Relaxed surfaces of InGd3O6 (Ia-3)

Miller indices refer to the conventional cell with roughly a = 10.7 Å. A slab's termination, or an adsorbate's site, needn't be the most stable one. Unless it was free, the lattice is the bulk crystal's, which may come from another functional.

A (110) slab (24 Gd, 8 In and 48 O atoms), relaxed in r2SCAN with the first 33 atoms held:
80
Lattice="9.226 0 0 -3.0753 8.6983 0 0 0 29.1409" pbc="T T F"
Gd 4.405 2.968 11.711
Gd -1.745 7.317 11.711
O 2.059 3.037 11.824
O 6.638 3.425 11.849
O -0.488 5.398 11.921
Gd 7.481 1.234 11.965
O 2.059 6.538 13.342
Gd 4.405 6.671 13.34
O -0.673 8.595 13.27
O -0.488 2.376 13.522
In 4.613 0 13.594
In -1.538 4.349 13.594
O 6.638 6.322 13.666
Gd 1.745 2.028 13.848
O 4.092 2.16 13.846
O 6.823 0.104 13.918
Gd -1.33 7.464 15.223
O 6.638 3.3 15.267
O -0.488 5.273 15.339
O 4.092 5.662 15.364
Gd 7.896 1.381 15.477
Gd 1.745 5.73 15.477
O 2.059 3.473 15.616
O 0.899 7.92 15.591
O 0.899 0.835 15.688
Gd 4.405 3.409 15.732
O 3.974 8.642 17.037
Gd 7.481 4.496 17.106
O 6.823 6.752 17.109
O 3.748 1.842 17.288
In 1.538 2.175 17.361
O -0.673 2.507 17.433
In 4.613 6.524 17.361
O 0.982 1.375 7.842
Gd 4.893 3.168 7.847
O 5.648 1.07 7.928
O 0.363 7.324 7.921
Gd 7.92 1.397 8.078
O 3.97 5.164 8.142
Gd 1.828 5.723 8.079
O 6.949 3.524 8.182
Gd -1.785 7.876 8.267
O 5.158 7.976 8.364
O 0.921 4.309 9.44
Gd 4.412 0.121 9.482
O 3.751 2.428 9.565
In 1.537 2.194 9.79
O 6.849 6.212 9.767
In 4.655 6.516 9.785
O 2.402 6.81 9.876
O 2.133 0.096 10.123
O -0.656 1.991 10.129
Gd -1.34 4.239 10.084
Gd 1.746 5.283 11.49
O 5.23 0.757 11.567
O 4.087 5.23 11.554
O 5.273 7.868 11.552
O 2.432 6.279 17.639
Gd 1.768 8.557 17.551
O 5.245 4.384 17.713
Gd 7.913 0.973 19.004
O -0.782 5.219 19.017
O 1.012 0.907 19.094
O 2.183 3.517 19.144
Gd -1.702 7.36 19.226
Gd 4.413 2.974 19.336
O 0.526 7.75 19.293
O 5.685 1.12 19.358
O 5.148 7.347 19.36
Gd 1.402 5.634 19.661
O 8.201 2.328 20.737
O 5.516 4.305 20.775
In 4.638 0.038 20.879
Gd 1.282 2.394 20.859
In -1.479 4.403 20.903
O 3.412 1.623 21.173
Gd 4.936 6.323 21.239
O 2.706 7.059 21.164
O -2.109 6.511 21.286
O 0.621 4.443 21.395
